Relaxed structures: Pm-3n W(110) on Fd-3m Lu2Sn2O7(110)

2 cells of W(110) on 1 of Lu2Sn2O7(110), with [1-10] along [1-10]; the film is strained by +1.7% and +1.7% in the plane and −1.1% along its normal. The learned potential PET-MAD placed the film on the substrate, for up to three pairs of terminations. DFT then relaxed up to 6 Å on each side of the interface, with the rest of the substrate held and the rest of the film rigid, and the same atoms of each slab alone.

The interface (Lu20O70Sn20W64), relaxed in r2SCAN+rVV10:
174
Lattice="7.2409 0 0 0 10.2401 0 0 0 46.08" pbc="T T F"
O 1.722 7.585 6.595
O 5.515 7.587 6.598
Sn 7.239 8.691 6.791
Lu 3.616 8.933 6.904
O 1.474 10.149 6.931
O 5.764 10.148 6.932
O 3.619 0.837 7.942
O 7.24 2.201 8.386
O 3.618 5.101 8.446
Sn 1.728 1.209 8.458
Sn 5.511 1.209 8.458
Lu 1.815 6.453 8.603
Lu 5.422 6.455 8.6
O 7.238 5.31 8.657
O 3.619 7.937 8.693
O 0 8.06 8.665
O 2.063 2.606 9.908
O 5.174 2.607 9.906
O 1.659 0.01 10.088
O 5.583 0.01 10.088
Sn 3.62 3.919 10.135
Lu -0.001 3.9 10.214
Sn 0 9.012 10.406
O 2.054 5.109 10.646
O 5.184 5.111 10.647
Lu 3.622 8.85 10.599
O 1.563 7.726 10.716
O 5.678 7.727 10.717
O -0.001 2.585 12.135
O 3.62 2.962 12.092
O 3.619 0.043 12.239
Lu 1.83 1.363 12.158
Lu 5.411 1.359 12.161
O 7.239 5.459 12.216
Sn 1.794 6.372 12.204
Sn 5.445 6.373 12.204
O 3.619 7.306 12.234
O 0 9.955 12.179
O 2.05 5.12 13.763
O 5.191 5.12 13.763
O 1.571 7.68 13.763
O 5.67 7.68 13.763
Lu 0 3.84 14.002
Sn 3.62 3.84 14.002
Sn 0 8.96 14.002
Lu 3.62 8.96 14.002
O 1.571 0 14.242
O 5.67 0 14.242
O 2.05 2.56 14.242
O 5.191 2.56 14.242
O 3.62 0.338 15.812
Sn 1.81 1.28 15.812
Sn 5.431 1.28 15.812
O 0 2.221 15.812
O 3.62 4.782 15.812
O 0 5.12 15.812
Lu 1.81 6.4 15.812
Lu 5.431 6.4 15.812
O 3.62 7.68 15.812
O 0 8.019 15.812
O 1.571 0 17.383
O 5.67 0 17.383
O 2.05 2.56 17.383
O 5.191 2.56 17.383
Lu 0 3.84 17.623
Sn 3.62 3.84 17.623
Sn 0 8.96 17.623
Lu 3.62 8.96 17.623
O 2.05 5.12 17.862
O 5.191 5.12 17.862
O 1.571 7.68 17.862
O 5.67 7.68 17.862
O 3.641 0.019 19.362
Lu 1.804 1.298 19.449
Lu 5.437 1.279 19.38
O 7.212 2.56 19.384
O 0.002 5.456 19.395
Sn 1.825 6.4 19.383
Sn 5.446 6.406 19.435
O 3.65 7.374 19.42
O 3.639 2.849 19.509
O 7.15 9.893 19.479
O 2.111 5.11 20.888
O 5.118 5.06 20.917
O 1.554 7.671 20.901
Lu 7.205 4.033 21.129
O 5.768 7.636 21.054
Lu 3.639 8.881 21.072
Sn 0.034 8.982 21.332
O 1.685 0.005 21.364
Sn 3.593 3.753 21.375
O 1.812 2.666 21.491
O 5.549 10.161 21.639
O 5.304 2.582 21.71
O 7.228 5.361 22.773
Lu 1.892 6.33 22.772
O 3.647 7.777 22.885
Sn 1.341 1.322 22.985
Lu 5.236 6.175 23.017
O 3.54 4.863 23.068
Sn 5.283 1.191 23.235
O 0.681 8.269 23.16
O 3.271 0.838 23.351
Lu 3.115 9.151 24.499
O 6.04 2.432 24.612
O 5.122 9.92 24.638
Sn 0.343 7.932 25.127
O 4.941 6.026 25.198
O 2.348 7.279 25.271
O 1.155 9.841 25.396
W 6.021 2.268 26.481
W 4.774 4.694 26.583
W 5.042 9.88 26.629
W 5.791 7.26 26.802
W 3.202 7.284 27.124
W 0.269 9.981 27.193
W 3.595 2.169 27.45
W 7.222 4.746 27.495
W 2.867 9.838 28.224
W 0.802 2.213 28.263
W 2.793 4.739 28.257
W 0.773 7.346 28.291
W 5.465 0.91 29.181
W 5.414 3.462 29.195
W 5.327 6.016 29.205
W 5.39 8.577 29.177
W 2.71 2.176 29.985
W 0.875 4.758 29.986
W 2.703 7.314 29.967
W 0.894 9.877 29.954
W 7.237 2.184 30.921
W 3.578 4.744 30.921
W 7.217 7.316 30.9
W 3.605 9.871 30.9
W 4.501 2.19 31.783
W 6.323 4.751 31.781
W 4.501 7.31 31.783
W 6.323 9.871 31.781
W 1.794 0.912 32.657
W 1.788 3.471 32.657
W 1.794 6.032 32.657
W 1.788 8.591 32.657
W 6.322 2.193 33.533
W 4.504 4.75 33.531
W 6.322 7.313 33.533
W 4.504 9.87 33.531
W 3.599 2.192 34.418
W 7.222 4.751 34.418
W 3.599 7.312 34.418
W 7.222 9.871 34.418
W 0.871 2.187 35.31
W 2.71 4.749 35.308
W 0.871 7.307 35.31
W 2.71 9.869 35.308
W 5.412 0.908 36.174
W 5.41 3.467 36.173
W 5.412 6.028 36.174
W 5.41 8.587 36.173
W 2.741 2.189 37.039
W 0.842 4.746 37.038
W 2.741 7.309 37.039
W 0.842 9.866 37.038
W 7.176 2.187 38.016
W 3.651 4.745 38.015
W 7.176 7.307 38.016
W 3.651 9.865 38.015
W 4.581 2.181 38.759
W 6.244 4.747 38.758
W 4.581 7.301 38.759
W 6.244 9.868 38.758
W 1.798 0.904 39.448
W 1.791 3.462 39.447
W 1.798 6.024 39.448
W 1.791 8.582 39.447

The strained slab of Pm-3n W(110) alone (W64), relaxed in r2SCAN+rVV10:
64
Lattice="7.2409 0 0 0 10.2401 0 0 0 25.92" pbc="T T F"
W 5.975 2.229 6.585
W 4.84 4.789 6.584
W 5.975 7.349 6.585
W 4.841 9.909 6.584
W 3.543 2.23 7.191
W 0.032 4.79 7.191
W 3.542 7.35 7.191
W 0.032 9.91 7.191
W 0.855 2.23 8.084
W 2.72 4.79 8.084
W 0.855 7.35 8.084
W 2.72 9.91 8.084
W 5.408 0.95 9.042
W 5.407 3.51 9.042
W 5.407 6.071 9.042
W 5.407 8.63 9.042
W 2.702 2.23 9.829
W 0.873 4.79 9.828
W 2.702 7.35 9.829
W 0.873 9.91 9.828
W 7.223 2.229 10.746
W 3.592 4.789 10.747
W 7.223 7.349 10.746
W 3.592 9.909 10.747
W 4.497 2.229 11.632
W 6.319 4.79 11.63
W 4.497 7.349 11.632
W 6.319 9.91 11.63
W 1.79 0.951 12.505
W 1.784 3.51 12.506
W 1.79 6.071 12.505
W 1.784 8.63 12.506
W 6.318 2.232 13.381
W 4.5 4.789 13.38
W 6.318 7.352 13.381
W 4.5 9.909 13.38
W 3.595 2.231 14.267
W 7.218 4.79 14.267
W 3.595 7.351 14.267
W 7.218 9.91 14.267
W 0.867 2.226 15.159
W 2.706 4.788 15.156
W 0.867 7.346 15.159
W 2.706 9.908 15.156
W 5.408 0.947 16.023
W 5.405 3.506 16.021
W 5.408 6.067 16.023
W 5.405 8.626 16.021
W 2.737 2.228 16.888
W 0.838 4.785 16.887
W 2.737 7.348 16.888
W 0.838 9.905 16.887
W 7.173 2.226 17.865
W 3.647 4.784 17.864
W 7.173 7.346 17.865
W 3.647 9.904 17.864
W 4.577 2.22 18.608
W 6.24 4.786 18.607
W 4.577 7.34 18.608
W 6.24 9.907 18.607
W 1.794 0.943 19.296
W 1.787 3.5 19.296
W 1.794 6.063 19.296
W 1.787 8.62 19.296

The interface (Lu20O70Sn20W64), relaxed in r2SCAN+rVV10:
174
Lattice="7.2409 0 0 0 10.2401 0 0 0 48" pbc="T T F"
O 1.722 7.585 7.34
O 5.515 7.587 7.343
Sn 7.239 8.691 7.536
Lu 3.616 8.933 7.649
O 1.474 10.149 7.676
O 5.764 10.148 7.677
O 3.619 0.837 8.687
O 7.24 2.201 9.131
Sn 1.728 1.209 9.203
Sn 5.511 1.209 9.203
O 3.618 5.101 9.191
Lu 1.815 6.453 9.348
Lu 5.422 6.455 9.345
O 7.238 5.31 9.402
O 3.619 7.937 9.438
O 0 8.06 9.409
O 2.063 2.606 10.653
O 5.174 2.607 10.651
O 1.659 0.01 10.833
O 5.583 0.01 10.833
Sn 3.62 3.919 10.88
Lu -0.001 3.9 10.959
Sn 0 9.012 11.151
Lu 3.622 8.85 11.344
O 2.054 5.109 11.391
O 5.184 5.111 11.392
O 1.563 7.726 11.461
O 5.678 7.727 11.462
O 3.62 2.962 12.837
Lu 1.83 1.363 12.903
Lu 5.411 1.359 12.906
O -0.001 2.585 12.88
Sn 1.794 6.372 12.949
Sn 5.445 6.373 12.949
O 0 9.955 12.924
O 3.619 0.043 12.984
O 7.239 5.459 12.961
O 3.619 7.306 12.979
O 2.05 5.12 14.508
O 5.191 5.12 14.508
O 1.571 7.68 14.508
O 5.67 7.68 14.508
Lu 0 3.84 14.747
Sn 3.62 3.84 14.747
Sn 0 8.96 14.747
Lu 3.62 8.96 14.747
O 1.571 0 14.986
O 5.67 0 14.986
O 2.05 2.56 14.986
O 5.191 2.56 14.986
O 3.62 0.338 16.557
Sn 1.81 1.28 16.557
Sn 5.431 1.28 16.557
O 0 2.221 16.557
O 3.62 4.782 16.557
O 0 5.12 16.557
Lu 1.81 6.4 16.557
Lu 5.431 6.4 16.557
O 3.62 7.68 16.557
O 0 8.019 16.557
O 1.571 0 18.128
O 5.67 0 18.128
O 2.05 2.56 18.128
O 5.191 2.56 18.128
Lu 0 3.84 18.368
Sn 3.62 3.84 18.368
Sn 0 8.96 18.368
Lu 3.62 8.96 18.368
O 2.05 5.12 18.607
O 5.191 5.12 18.607
O 1.571 7.68 18.607
O 5.67 7.68 18.607
O 3.667 0.029 20.079
Lu 1.796 1.213 20.052
O 0.048 2.553 20.146
O 7.236 5.472 20.127
Lu 5.484 1.27 20.245
Sn 1.819 6.414 20.166
Sn 5.435 6.432 20.151
O 3.628 7.387 20.171
O 7.202 9.884 20.193
O 3.504 2.821 20.314
O 5.096 5.039 21.547
O 2.055 5.043 21.64
O 1.45 7.658 21.704
O 5.758 7.695 21.775
Lu 7.231 4.019 21.866
Lu 3.718 9.019 21.871
O 1.643 0.133 22.063
Sn 0.045 9.054 22.121
Sn 3.576 3.774 22.151
O 5.676 0.067 22.287
O 5.366 2.631 22.305
O 1.858 2.745 22.839
Lu 5.245 6.225 23.45
O 3.548 7.638 23.419
O 7.173 5.335 23.48
Lu 1.805 6.337 23.635
O 3.621 0.121 23.68
O 3.598 4.912 23.816
Sn 1.849 1.056 23.88
Sn 5.331 1.433 24.003
O 0.657 8.431 24.061
O 0.014 0.752 24.554
Lu 3.501 8.729 25.201
O 5.407 7.299 25.258
O 2.271 6.966 25.79
O 2.325 0.396 25.866
Sn 0.081 9.179 25.933
O 5.189 9.837 25.989
W 5.535 1.454 27.007
W 5.293 6.622 26.983
W 2.68 6.675 27.603
W 2.347 1.114 27.73
W 4.854 4.07 27.755
W 4.792 9.055 27.895
W 0.039 0.16 28.711
W 0.005 2.69 28.699
W 7.199 5.252 28.724
W 0.028 7.788 28.651
W 4.425 1.427 29.286
W 2.759 4.014 29.338
W 2.719 9.094 29.343
W 4.486 6.58 29.542
W 1.807 6.538 30.333
W 1.831 1.438 30.397
W 5.429 3.986 30.358
W 5.449 9.116 30.409
W 6.285 1.441 31.212
W 0.956 3.991 31.199
W 6.335 6.55 31.247
W 0.949 9.106 31.231
W 3.618 0.155 32.095
W 3.621 2.716 32.093
W 3.61 5.261 32.087
W 3.604 7.829 32.093
W 0.923 1.43 32.973
W 6.346 3.987 32.971
W 0.923 6.551 32.973
W 6.346 9.107 32.971
W 5.441 1.429 33.858
W 1.823 3.988 33.858
W 5.441 6.549 33.858
W 1.823 9.108 33.858
W 2.722 1.427 34.747
W 4.545 3.988 34.745
W 2.722 6.547 34.747
W 4.545 9.108 34.745
W 0.002 0.148 35.632
W 0 2.704 35.632
W 0.002 5.268 35.632
W 0 7.824 35.632
W 4.576 1.429 36.492
W 2.701 3.986 36.466
W 4.576 6.549 36.492
W 2.701 9.106 36.466
W 5.438 3.988 37.334
W 5.438 9.108 37.334
W 1.796 1.425 37.355
W 1.796 6.545 37.355
W 0.882 3.983 38.299
W 0.882 9.103 38.299
W 6.341 1.426 38.414
W 6.341 6.546 38.414
W 3.608 0.144 38.978
W 3.601 2.701 38.979
W 3.608 5.264 38.978
W 3.601 7.821 38.979
W 6.13 3.967 39.78
W 6.13 9.087 39.78
W 1.2 1.409 39.946
W 1.2 6.529 39.946
W 1.708 3.972 40.635
W 1.708 9.092 40.635

The strained slab of Pm-3n W(110) alone (W64), relaxed in r2SCAN+rVV10:
64
Lattice="7.2409 0 0 0 10.2401 0 0 0 26.88" pbc="T T F"
W 5.345 1.429 6.619
W 5.343 6.552 6.618
W 4.89 4.022 7.369
W 4.887 9.139 7.367
W 2.543 1.251 7.486
W 2.546 6.381 7.487
W 0.037 0.216 8.248
W 0.038 5.336 8.249
W 0.016 2.746 8.308
W 0.015 7.865 8.308
W 2.736 4.046 8.892
W 2.735 9.165 8.891
W 4.515 1.483 8.976
W 4.515 6.603 8.978
W 5.464 4.065 9.937
W 5.464 9.185 9.937
W 1.843 1.506 9.954
W 1.843 6.626 9.955
W 6.342 1.508 10.816
W 0.968 4.081 10.789
W 6.343 6.628 10.816
W 0.968 9.201 10.789
W 3.641 0.217 11.681
W 3.638 2.792 11.681
W 3.641 5.337 11.681
W 3.639 7.912 11.68
W 0.947 1.509 12.555
W 6.37 4.066 12.554
W 0.947 6.629 12.555
W 6.37 9.186 12.554
W 5.465 1.508 13.44
W 1.847 4.067 13.441
W 5.465 6.628 13.44
W 1.847 9.187 13.441
W 2.745 1.506 14.329
W 4.568 4.067 14.327
W 2.745 6.626 14.329
W 4.568 9.187 14.327
W 0.026 0.227 15.214
W 0.023 2.782 15.215
W 0.026 5.347 15.214
W 0.023 7.902 15.215
W 2.724 4.065 16.048
W 2.724 9.185 16.048
W 4.6 1.508 16.074
W 4.6 6.628 16.074
W 1.82 1.504 16.938
W 5.461 4.067 16.917
W 1.82 6.624 16.938
W 5.461 9.187 16.917
W 0.905 4.062 17.881
W 0.905 9.182 17.881
W 6.364 1.504 17.996
W 6.364 6.624 17.996
W 3.631 0.223 18.56
W 3.624 2.779 18.561
W 3.631 5.343 18.56
W 3.624 7.9 18.561
W 6.154 4.046 19.362
W 6.154 9.166 19.362
W 1.224 1.488 19.528
W 1.224 6.608 19.528
W 1.732 4.051 20.217
W 1.732 9.171 20.217
